Relaxed structures from a DFT study of interstitial H in amorphous In-Ga-Zn oxide (In:Ga:Zn = 4:2:3)

They can include metastable forms and reference structures, such as a clean host or a free molecule. Learned potentials proposed many of the starting structures, and made any amorphous part.

A periodic cell (Ga16HIn32O96Zn24, charge -1), relaxed in HSE06:
169
Lattice="12.9624 0 0 0 12.9624 0 0 0 12.9624" pbc="T T T"
Ga 0.806 9.028 0.005
O 2.342 10.019 0.196
In 1.145 5.607 0.281
Zn 4.685 4.538 0.69
Zn 1.569 11.789 0.657
O 9.482 12.292 0.675
Zn 2.931 1.317 0.794
Zn 5.11 11.636 0.75
O 12.64 11.918 0.766
O 9.777 5.128 0.909
Ga 9.573 1.123 1.001
O 12.949 4.029 1.119
O 7.637 7.593 1.116
O 12.453 9.03 1.24
In 6.245 1.757 1.349
In 9.756 7.303 1.317
O 4.02 7.455 1.286
In 7.52 9.632 1.409
In 10.988 10.734 1.358
O 3.194 12.371 1.406
O 11.237 1.657 1.464
O 6.305 3.763 1.52
Zn 5.896 6.866 1.494
O 1.047 1.631 1.564
Zn 3.452 9.309 1.698
O 5.317 9.979 1.885
Zn 11.268 4.759 1.964
O 4.124 2.008 2.138
O 1.131 6.423 2.131
O 9.579 9.37 2.109
O 5.8 12.839 2.193
O 8.246 1.302 2.305
In 12.6 0.224 2.521
O 4.022 4.743 2.58
O 11.162 6.719 2.711
Ga 0.355 3.11 2.911
In 3.033 6.577 2.943
In 12.94 7.956 3.002
O 2.18 8.8 3.127
O 11.067 11.919 3.138
Zn 7.549 12.581 3.072
O 6.328 6.109 3.236
In 3.901 12.959 3.223
Ga 6.135 4.29 3.298
O 7.585 10.691 3.273
Ga 3.505 3.099 3.556
O 11.828 4.025 3.636
O 1.798 3.779 3.892
O 12.938 1.636 4.057
Zn 8.575 1.987 4.13
O 7.719 3.734 4.127
Zn 9.176 9.729 4.085
In 5.688 10.206 4.053
O 0.882 11.932 4.07
Zn 11.2 5.729 4.434
O 12.181 9.291 4.4
Zn 1.941 10.307 4.357
O 3.871 11.199 4.371
O 5.094 3.285 4.544
O 3.222 1.332 4.588
Ga 6.667 7.176 4.639
O 5.195 8.274 4.62
O 8.257 8.092 4.726
O 7.29 0.544 4.852
O 2.848 6.376 4.966
O 12.885 6.597 5.026
In 11.837 11.342 4.996
Zn 11.588 2.096 5.449
In 1.253 5.084 5.448
In 1.336 0.558 5.463
O 9.702 10.916 5.602
In 5.676 1.652 5.674
O 9.659 2.215 5.693
O 9.872 5.588 5.794
O 6.338 10.928 5.921
In 8.162 4.303 6.006
In 3.537 8.045 5.955
Zn 7.985 11.957 5.999
O 1.784 9.248 6.093
O 12.197 0.206 6.16
O 6.948 6.139 6.193
In 12.834 8.345 6.205
Zn 4.187 11.415 6.387
O 12.49 3.641 6.493
In 8.925 7.35 6.583
O 2.316 12.073 6.831
O 12.345 10.38 6.937
O 4.847 0.296 6.962
O 1.852 1.816 7.06
O 6.864 2.707 7.082
O 10.866 7.954 7.064
Zn 10.955 4.569 7.213
O 4.254 9.596 7.191
O 1.832 4.725 7.408
O 4.33 6.791 7.497
In 10.32 9.998 7.53
O 8.352 9.24 7.586
Zn 6.353 9.856 7.554
In 8.875 1.875 7.711
Ga 0.86 3.166 7.747
O 9.165 3.957 7.796
Zn 3.16 0.68 7.896
In 1.223 10.71 7.905
O 7.907 12.888 7.888
Ga 6.271 6.443 7.975
Zn 11.72 12.9 8.023
O 0.267 7.757 8.279
In 3.517 5.223 8.547
O 8.194 6.577 8.5
O 10.603 1.417 8.64
Zn 5.923 12.817 8.571
O 5.698 4.797 8.717
O 6.148 8.16 8.707
O 10.408 11.62 8.73
Ga 11.484 7.339 8.83
Ga 6.292 3.052 8.893
O 11.034 5.528 8.925
In 4.116 8.577 9.034
O 5.749 10.995 9.122
O 0.154 12.128 9.238
O 0.255 2.584 9.347
Ga 8.789 12.1 9.322
Zn 8.967 5.018 9.423
O 5.497 1.518 9.526
O 2.214 9.673 9.474
In 8.246 8.48 9.592
O 10.387 8.719 9.57
O 3.06 0.161 9.741
O 3.252 3.585 9.709
O 7.909 2.708 9.779
O 3.099 6.852 9.99
Zn 11.367 2.238 10.118
In 1.136 0.831 10.157
In 1.144 7.78 10.195
O 8.252 10.631 10.322
Zn 11.957 5.183 10.641
O 12.139 7.174 10.7
O 8.712 0.1 10.92
Ga 2.267 4.048 11.092
O 4.318 9.081 11.14
In 6.184 10.243 11.052
In 2.98 10.868 11.105
O 0.807 5.111 11.222
In 4.395 1.011 11.297
Ga 7.831 1.688 11.296
O 8.527 5.191 11.281
O 7.125 8.337 11.273
Ga 11.104 8.761 11.348
O 12.181 0.883 11.374
O 12.904 9.562 11.382
In 12.353 11.703 11.364
O 11.16 3.622 11.543
O 1.495 2.434 11.74
O 1.465 12.179 11.669
O 4.74 11.786 11.807
O 10.609 10.639 11.981
Ga 8.882 11.499 12.029
H 2.306 1.983 12.087
Zn 7.458 6.646 12.075
In 3.885 7.135 12.065
O 6.326 1.381 12.291
O 1.679 7.514 12.315
Ga 9.522 4.136 12.384
O 9.95 7.874 12.373
O 3.066 4.887 12.591
O 5.605 6.048 12.62
O 8.935 2.364 12.668
O 7.248 10.918 12.816
In 12.571 2.275 12.926

A periodic cell (Ga16HIn32O96Zn24, charge -1), relaxed in r2SCAN:
169
Lattice="12.9624 0 0 0 12.9624 0 0 0 12.9624" pbc="T T T"
Ga 0.796 9.018 0.034
In 1.137 5.598 0.305
O 2.329 10.026 0.253
Zn 2.671 1.527 0.666
Zn 4.704 4.528 0.701
Zn 5.118 11.699 0.71
Zn 1.528 11.806 0.687
O 9.479 12.316 0.689
O 12.615 11.953 0.779
O 9.751 5.13 0.923
Ga 9.567 1.158 0.991
O 7.645 7.589 1.112
O 12.916 4.063 1.164
O 3.179 12.557 1.177
In 6.204 1.803 1.301
In 9.771 7.303 1.332
O 4.038 7.477 1.299
O 12.426 9.028 1.251
In 7.529 9.633 1.42
In 10.983 10.752 1.37
O 11.216 1.71 1.466
O 6.351 3.811 1.491
Zn 5.901 6.869 1.491
O 0.969 1.686 1.696
Zn 3.468 9.315 1.721
O 5.309 10.037 1.847
O 4.029 2.119 1.929
Zn 11.211 4.721 2.001
O 9.589 9.369 2.124
O 1.145 6.446 2.15
O 5.768 12.89 2.177
O 8.225 1.341 2.279
In 12.538 0.265 2.549
O 4.055 4.793 2.586
O 11.17 6.711 2.734
Ga 0.337 3.138 2.959
In 3.042 6.601 2.979
In 12.94 7.956 3.025
Zn 7.554 12.615 3.018
In 3.795 0.053 3.077
O 6.345 6.152 3.242
O 2.203 8.811 3.157
O 11.017 11.936 3.17
Ga 6.174 4.327 3.273
O 7.607 10.732 3.27
Ga 3.493 3.14 3.473
O 11.782 4.013 3.682
O 1.798 3.838 3.893
In 5.68 10.277 4.008
O 0.886 11.955 4.048
O 12.917 1.664 4.121
Zn 8.618 2.008 4.091
O 7.76 3.761 4.085
Zn 9.215 9.759 4.081
O 3.843 11.258 4.296
O 5.112 3.276 4.444
O 12.185 9.308 4.418
Zn 1.935 10.333 4.35
O 3.2 1.387 4.485
Zn 11.236 5.74 4.456
Ga 6.678 7.225 4.641
O 8.273 8.139 4.724
O 5.214 8.343 4.662
O 7.355 0.546 4.826
O 2.894 6.381 5.019
O 12.921 6.604 5.044
In 11.854 11.365 5.017
In 1.344 0.604 5.449
Zn 11.595 2.131 5.483
In 1.297 5.088 5.521
In 5.702 1.663 5.57
O 9.729 10.916 5.625
O 9.675 2.266 5.672
O 9.902 5.612 5.803
O 6.346 10.973 5.908
Zn 8.043 11.955 5.917
In 8.191 4.32 5.977
In 3.553 8.079 5.987
O 1.814 9.293 6.11
O 12.208 0.218 6.193
O 6.956 6.174 6.191
In 12.861 8.358 6.225
Zn 4.167 11.454 6.292
O 12.528 3.653 6.546
In 8.952 7.372 6.575
O 2.336 12.112 6.801
O 4.843 0.315 6.866
O 1.899 1.867 7.048
O 6.905 2.717 7.016
O 12.373 10.395 6.965
O 10.889 7.963 7.087
Zn 10.983 4.587 7.218
O 4.283 9.678 7.257
Zn 6.393 9.756 7.399
O 1.859 4.734 7.506
O 4.321 6.798 7.56
O 8.372 9.272 7.588
In 10.359 10.021 7.571
In 8.946 1.902 7.689
Ga 0.886 3.165 7.819
O 9.183 3.993 7.794
O 8.018 12.877 7.842
Zn 3.177 0.712 7.875
In 1.264 10.75 7.924
Ga 6.289 6.471 7.973
Zn 11.794 12.916 8.06
Zn 6.108 0.022 8.315
O 0.287 7.734 8.288
O 8.206 6.596 8.508
O 10.691 1.46 8.618
O 5.728 4.828 8.728
In 3.538 5.16 8.669
O 6.167 8.225 8.693
Ga 6.363 3.105 8.819
Ga 11.502 7.325 8.845
O 10.496 11.621 8.843
O 11.054 5.514 8.945
H 4.803 11.109 8.859
In 4.091 8.477 9.046
O 5.751 11.156 9.058
O 5.536 1.553 9.338
Ga 8.844 12.116 9.333
O 0.227 12.176 9.255
Zn 9.006 5.036 9.428
O 0.361 2.607 9.463
O 2.236 9.647 9.483
In 8.27 8.487 9.604
O 10.412 8.724 9.587
O 3.123 0.081 9.696
O 7.956 2.699 9.731
O 3.349 3.481 9.851
O 3.097 6.803 10.044
Zn 11.419 2.247 10.132
In 1.147 7.787 10.211
In 1.241 0.851 10.31
O 8.159 10.662 10.276
Zn 12.021 5.145 10.642
O 12.157 7.134 10.727
O 8.736 0.118 10.924
In 4.495 0.992 11.079
O 4.336 9.065 11.142
In 6.188 10.201 11.124
In 2.962 10.807 11.183
Ga 7.853 1.719 11.272
Ga 2.295 3.825 11.25
O 0.834 4.938 11.289
O 8.527 5.193 11.269
O 7.139 8.325 11.288
In 12.324 11.707 11.313
O 12.194 0.894 11.391
Ga 11.112 8.742 11.374
O 12.901 9.555 11.394
O 11.165 3.62 11.552
O 1.456 12.133 11.686
O 4.772 11.782 11.753
O 1.741 2.205 12.028
O 10.579 10.631 11.976
Ga 8.883 11.526 12.046
Zn 7.492 6.638 12.101
In 3.879 7.075 12.1
O 6.287 1.432 12.212
O 1.669 7.507 12.33
Ga 9.534 4.152 12.38
O 9.921 7.857 12.361
O 3.087 4.873 12.647
O 5.64 6.039 12.627
O 8.912 2.388 12.659
O 7.258 10.949 12.834
In 12.611 2.318 12.929

A periodic cell (Ga16HIn32O96Zn24, charge -1), relaxed in HSE06:
169
Lattice="12.9624 0 0 0 12.9624 0 0 0 12.9624" pbc="T T T"
Ga 0.807 9.025 0.02
O 2.346 10.018 0.224
In 1.143 5.598 0.29
Zn 2.732 1.521 0.579
Zn 4.682 4.518 0.701
Zn 5.063 11.7 0.728
Zn 1.536 11.785 0.684
O 9.506 12.317 0.685
O 12.623 11.947 0.789
O 9.77 5.149 0.911
Ga 9.573 1.156 1.003
O 7.645 7.611 1.121
O 12.93 4.07 1.151
O 3.17 12.519 1.225
In 6.179 1.783 1.275
In 9.765 7.313 1.332
O 4.037 7.464 1.29
O 12.457 9.054 1.257
In 7.539 9.646 1.431
In 10.994 10.759 1.378
O 11.227 1.698 1.471
O 6.321 3.781 1.508
Zn 5.908 6.86 1.488
O 0.986 1.681 1.695
Zn 3.471 9.306 1.701
O 5.32 10.025 1.855
O 4.015 2.101 1.961
Zn 11.248 4.759 1.981
O 1.145 6.466 2.123
O 9.593 9.385 2.126
O 5.748 12.895 2.186
O 8.227 1.336 2.282
In 12.558 0.269 2.547
O 4.045 4.786 2.595
O 11.169 6.737 2.733
Ga 0.336 3.122 2.954
In 3.033 6.596 2.955
In 12.946 7.966 3.011
Zn 7.518 12.629 3.032
In 3.781 0.071 3.087
O 2.215 8.812 3.144
O 6.332 6.139 3.247
O 11.06 11.928 3.171
Ga 6.147 4.312 3.283
O 7.589 10.735 3.271
Ga 3.481 3.122 3.48
O 11.796 4.028 3.659
O 1.792 3.832 3.893
In 5.671 10.273 4.005
O 12.907 1.657 4.125
Zn 8.597 2.014 4.101
O 7.726 3.758 4.121
Zn 9.186 9.76 4.086
O 0.893 11.955 4.065
O 3.859 11.27 4.296
O 12.242 9.309 4.423
Zn 1.938 10.323 4.356
O 3.174 1.374 4.495
O 5.094 3.254 4.46
Zn 11.244 5.738 4.452
Ga 6.684 7.209 4.641
O 8.28 8.117 4.728
O 5.239 8.347 4.682
O 7.33 0.558 4.837
O 2.894 6.4 4.989
In 11.873 11.359 5.014
O 12.927 6.598 5.059
In 1.341 0.595 5.455
Zn 11.59 2.101 5.513
In 1.314 5.098 5.495
In 5.709 1.68 5.613
O 9.728 10.925 5.61
O 9.658 2.253 5.694
O 9.9 5.605 5.803
O 6.342 10.966 5.895
Zn 8.023 11.972 5.945
In 8.196 4.316 5.993
In 3.565 8.076 5.979
O 1.832 9.27 6.104
O 12.214 0.199 6.196
O 6.958 6.163 6.193
In 12.884 8.357 6.226
Zn 4.172 11.462 6.294
O 12.514 3.628 6.561
In 8.959 7.36 6.574
O 2.33 12.091 6.807
O 4.846 0.328 6.885
O 1.898 1.84 7.049
O 6.891 2.728 7.049
O 12.387 10.384 6.96
O 10.893 7.97 7.072
Zn 10.981 4.58 7.226
O 4.281 9.669 7.258
Zn 6.385 9.759 7.396
O 1.867 4.718 7.454
O 4.311 6.799 7.548
In 10.357 10.013 7.527
O 8.376 9.261 7.563
In 8.927 1.913 7.721
Ga 0.899 3.151 7.803
O 9.174 3.997 7.803
Zn 3.165 0.686 7.903
In 1.248 10.771 7.946
O 7.977 12.9 7.865
Ga 6.287 6.461 7.969
Zn 11.781 12.922 8.069
O 0.29 7.748 8.288
Zn 6.061 0.052 8.395
O 8.205 6.607 8.495
O 10.673 1.464 8.624
In 3.515 5.189 8.646
O 5.714 4.832 8.733
O 6.16 8.211 8.671
Ga 11.505 7.345 8.838
H 4.806 11.089 8.848
O 10.455 11.615 8.76
Ga 6.337 3.102 8.857
O 11.054 5.538 8.937
In 4.096 8.485 9.039
O 5.746 11.145 9.054
Ga 8.832 12.104 9.318
O 0.208 12.175 9.275
O 5.477 1.583 9.402
O 0.369 2.572 9.436
Zn 9.021 5.07 9.425
O 2.238 9.668 9.482
In 8.267 8.505 9.572
O 10.402 8.724 9.579
O 3.114 0.034 9.713
O 7.938 2.667 9.738
O 3.273 3.543 9.803
O 3.086 6.831 10.024
Zn 11.447 2.229 10.135
In 1.148 7.805 10.208
In 1.259 0.85 10.334
O 8.146 10.66 10.257
Zn 12.02 5.17 10.64
O 12.162 7.163 10.706
O 8.794 0.099 10.909
O 4.342 9.048 11.117
In 6.199 10.186 11.14
In 2.986 10.851 11.149
In 4.448 1.078 11.206
Ga 2.262 3.836 11.235
Ga 7.906 1.691 11.284
O 0.841 5 11.268
O 8.536 5.189 11.269
O 7.154 8.312 11.251
In 12.342 11.718 11.341
O 12.193 0.882 11.403
Ga 11.116 8.76 11.359
O 12.905 9.562 11.394
O 11.177 3.638 11.535
O 1.458 12.127 11.693
O 4.798 11.713 11.771
O 1.621 2.267 12.02
O 10.597 10.647 11.952
Ga 8.908 11.528 12.042
Zn 7.466 6.627 12.075
In 3.868 7.079 12.087
O 6.405 1.322 12.246
O 1.672 7.512 12.319
Ga 9.556 4.159 12.377
O 9.968 7.879 12.387
O 3.077 4.887 12.629
O 5.622 6.044 12.623
O 8.972 2.389 12.652
O 7.315 10.904 12.82
In 12.607 2.311 12.941
